Relaxed surfaces of NiAu3Al8 (Pm-3m)

Miller indices refer to the conventional cell with roughly a = 5.9 Å. A slab's termination, or an adsorbate's site, needn't be the most stable one. Unless it was free, the lattice is the bulk crystal's, which may come from another functional.

A (111) slab (24 Al, 9 Au and 3 Ni atoms), relaxed in r2SCAN:
36
Lattice="8.3768 0 0 4.1884 7.2545 0 0 0 23.0426" pbc="T T F"
Al 0 0 7.498
Al 6.405 3.698 7.522
Al 10.349 3.698 7.522
Al 8.377 7.114 7.522
Au 2.109 1.217 8.138
Au 6.268 1.217 8.138
Au 4.188 4.82 8.138
Ni 8.377 4.836 8.204
Al 8.377 2.521 8.889
Al 6.372 5.994 8.889
Al 10.382 5.994 8.889
Al 4.188 2.418 9.063
Al 8.377 4.836 10.571
Al 2.208 1.275 10.744
Al 6.168 1.275 10.744
Al 4.188 4.704 10.744
Ni 4.188 2.418 11.521
Au 8.377 2.418 11.521
Au 6.283 6.045 11.521
Au 10.471 6.045 11.521
Al 4.188 0.132 12.299
Al 2.208 3.561 12.299
Al 6.168 3.561 12.299
Al 0 0 12.471
Al 4.188 2.418 13.98
Al 8.377 2.315 14.153
Al 6.193 6.097 14.153
Al 10.56 6.097 14.153
Ni 0 0 14.839
Au 4.188 0.017 14.905
Au 2.109 3.619 14.905
Au 6.268 3.619 14.905
Al 1.972 1.139 15.521
Al 6.405 1.139 15.521
Al 8.377 4.836 15.545
Al 4.188 4.977 15.521

A (111) slab with H added as an adsorbate (24 Al, 9 Au, 1 H and 3 Ni atoms), relaxed in r2SCAN with the first 20 atoms held:
37
Lattice="8.3768 0 0 4.1884 7.2545 0 0 0 23.0426" pbc="T T F"
Al 0 0 6.248
Al 6.405 3.698 6.272
Al 10.349 3.698 6.272
Al 8.377 7.114 6.272
Au 2.109 1.217 6.888
Au 6.268 1.217 6.888
Au 4.188 4.82 6.888
Ni 8.377 4.836 6.954
Al 8.377 2.521 7.639
Al 6.372 5.994 7.639
Al 10.382 5.994 7.639
Al 4.188 2.418 7.813
Al 8.377 4.836 9.321
Al 2.208 1.275 9.494
Al 6.168 1.275 9.494
Al 4.188 4.704 9.494
Ni 4.188 2.418 10.271
Au 8.377 2.418 10.271
Au 6.283 6.045 10.271
Au 10.471 6.045 10.271
Al 4.192 0.125 11.047
Al 2.204 3.568 11.047
Al 6.173 3.564 11.056
Al 12.563 7.253 11.28
Al 4.173 2.409 12.709
Al 8.357 2.331 12.87
Al 6.197 6.072 12.87
Al 10.541 6.086 12.918
Au 4.159 0.001 13.653
Au 2.08 3.602 13.653
Au 6.256 3.612 13.656
Ni 12.563 7.253 13.701
Al 6.345 1.152 14.242
Al 4.17 4.919 14.242
Al 1.979 1.142 14.266
Al 8.357 4.825 14.29
H 0.528 0.305 15.141

A (111) slab with H added as an adsorbate (24 Al, 9 Au, 1 H and 3 Ni atoms), relaxed in r2SCAN with the first 20 atoms held:
37
Lattice="8.3768 0 0 4.1884 7.2545 0 0 0 23.0426" pbc="T T F"
Al 0 0 6.248
Al 6.405 3.698 6.272
Al 10.349 3.698 6.272
Al 8.377 7.114 6.272
Au 2.109 1.217 6.888
Au 6.268 1.217 6.888
Au 4.188 4.82 6.888
Ni 8.377 4.836 6.954
Al 8.377 2.521 7.639
Al 6.372 5.994 7.639
Al 10.382 5.994 7.639
Al 4.188 2.418 7.813
Al 8.377 4.836 9.321
Al 2.208 1.275 9.494
Al 6.168 1.275 9.494
Al 4.188 4.704 9.494
Ni 4.188 2.418 10.271
Au 8.377 2.418 10.271
Au 6.283 6.045 10.271
Au 10.471 6.045 10.271
Al 4.188 0.127 11.038
Al 2.204 3.564 11.038
Al 6.173 3.564 11.038
Al 0 0 11.224
Al 4.188 2.418 12.736
Al 8.377 2.365 12.931
Al 6.236 6.072 12.931
Al 10.517 6.072 12.931
Ni 0 0 13.576
Au 4.188 0.006 13.626
Au 2.099 3.624 13.626
Au 6.277 3.624 13.626
Al 1.987 1.147 14.205
Al 6.39 1.147 14.205
Al 4.188 4.96 14.205
Al 8.377 4.836 14.613
H 8.377 4.836 16.204

A (111) slab with CO added as an adsorbate (24 Al, 9 Au, 1 C, 3 Ni and 1 O atoms), relaxed in r2SCAN with the first 20 atoms held:
38
Lattice="8.3768 0 0 4.1884 7.2545 0 0 0 23.0426" pbc="T T F"
Al 0 0 6.248
Al 6.405 3.698 6.272
Al 10.349 3.698 6.272
Al 8.377 7.114 6.272
Au 2.109 1.217 6.888
Au 6.268 1.217 6.888
Au 4.188 4.82 6.888
Ni 8.377 4.836 6.954
Al 8.377 2.521 7.639
Al 6.372 5.994 7.639
Al 10.382 5.994 7.639
Al 4.188 2.418 7.813
Al 8.377 4.836 9.321
Al 2.208 1.275 9.494
Al 6.168 1.275 9.494
Al 4.188 4.704 9.494
Ni 4.188 2.418 10.271
Au 8.377 2.418 10.271
Au 6.283 6.045 10.271
Au 10.471 6.045 10.271
Al 4.188 0.128 11.038
Al 2.205 3.564 11.039
Al 6.172 3.564 11.039
Al 0 0 11.301
Al 4.188 2.418 12.664
Al 8.377 2.342 12.876
Al 6.216 6.083 12.878
Al 10.537 6.083 12.878
Au 2.093 3.627 13.643
Au 6.283 3.627 13.643
Au 8.377 7.253 13.642
Ni 4.188 7.254 13.824
Al 2.073 1.196 14.222
Al 6.304 1.196 14.222
Al 4.188 4.86 14.224
Al 8.377 4.835 14.298
C 8.377 0.011 15.573
O 8.377 0.024 16.734

A (111) slab with CO added as an adsorbate (24 Al, 9 Au, 1 C, 3 Ni and 1 O atoms), relaxed in r2SCAN with the first 20 atoms held:
38
Lattice="8.3768 0 0 4.1884 7.2545 0 0 0 23.0426" pbc="T T F"
Al 0 0 6.248
Al 6.405 3.698 6.272
Al 10.349 3.698 6.272
Al 8.377 7.114 6.272
Au 2.109 1.217 6.888
Au 6.268 1.217 6.888
Au 4.188 4.82 6.888
Ni 8.377 4.836 6.954
Al 8.377 2.521 7.639
Al 6.372 5.994 7.639
Al 10.382 5.994 7.639
Al 4.188 2.418 7.813
Al 8.377 4.836 9.321
Al 2.208 1.275 9.494
Al 6.168 1.275 9.494
Al 4.188 4.704 9.494
Ni 4.188 2.418 10.271
Au 8.377 2.418 10.271
Au 6.283 6.045 10.271
Au 10.471 6.045 10.271
Al 2.197 3.569 11.039
Al 4.185 0.115 11.097
Al 6.185 3.567 11.054
Al 4.19 7.236 11.19
Al 4.199 2.415 12.732
Al 8.375 2.305 12.854
Al 6.244 6.168 12.929
Al 10.524 6.168 12.9
Au 2.099 3.626 13.619
Au 6.302 3.622 13.647
Ni 4.199 7.251 13.603
Au 4.2 0.063 13.783
Al 4.192 4.94 14.135
Al 8.396 4.843 14.278
Al 1.981 1.206 14.484
Al 6.387 1.19 14.547
C 8.229 0.786 15.267
O 0.818 1.154 16.002
